Computed properties of FrNa2Li3P2 (R-3m)

This crystal was derived from FrNa2Cu3P2 (R-3m; itself a constructed crystal) by replacing Cu by Li.

We optimised the atoms and lattice with plane-wave HSE06 in VASP, keeping the symmetry. We then ran the hybrid sX-LDA (VASP) on the result. For comparison we relaxed it with r2SCAN (VASP) and the machine-learned potential PET-MAD-S 1.6.

Computing times, on virtual CPUs of a shared Intel Xeon server
Method | k-points | One run
HSE06 (VASP) | 3×3×3 | 2.2 min on 6 CPUs
r2SCAN (VASP) | 6×6×6 | 5.2 min on 4 CPUs
sX-LDA (VASP) | 3×3×3 | 2.8 min on 4 CPUs
PET-MAD-S 1.6 | n/a | under 1 s on 1 CPU
One run is the wall time to compute the 8-atom cell from scratch, at fixed geometry with those k-points, plus any analysis of its bands, orbitals and charges, which differs between methods. Semilocal runs correct the energies, forces and stresses of HSE06 (VASP) for a coarse k-mesh, and a single run's time leaves them out.

The formation energy's elemental references include orthorhombic P. sX-LDA is the LDA with full exact exchange under Thomas-Fermi (exponential) screening. This is VASP's form of it, with one range for all crystals, so its errors needn't be those of other published forms. sX-LDA typically makes a semiconductor's gap 0.5 eV too narrow. The HSE06 k-mesh is coarse, which can put its gap about 0.05 eV off.

The crystal is trigonal (R-3m). Its primitive cell in POSCAR format:
FrNa2Li3P2
1.0
-5.737 0 0
2.8685 -4.9684 0
2.8685 1.6561 6.9687
Na P Li Fr
2 2 3 1
Direct
0.7864 0.3932 0.1795
0.2136 0.6068 0.8205
0.4964 0.2482 0.7445
0.5036 0.7518 0.2555
0.5 0.5 0.5
0 0 0.5
0.5 0 0.5
0 0 0

Property | Method and value
Band gap (eV) | HSE06 gives 1.43, r2SCAN gives 1.27, sX-LDA gives 1.01
Formation energy (eV/atom) | HSE06 gives −0.427, r2SCAN gives −0.499, PET-MAD-S 1.6 gives −0.474
Volume per atom (Å³) | HSE06 gives 24.83, r2SCAN gives 24.99, PET-MAD-S 1.6 gives 25.59

In HSE06 the gap is indirect; the conduction edge is mainly P s and Na s.

At 0 K, PET-MAD-S 1.6 finds it unstable against strain.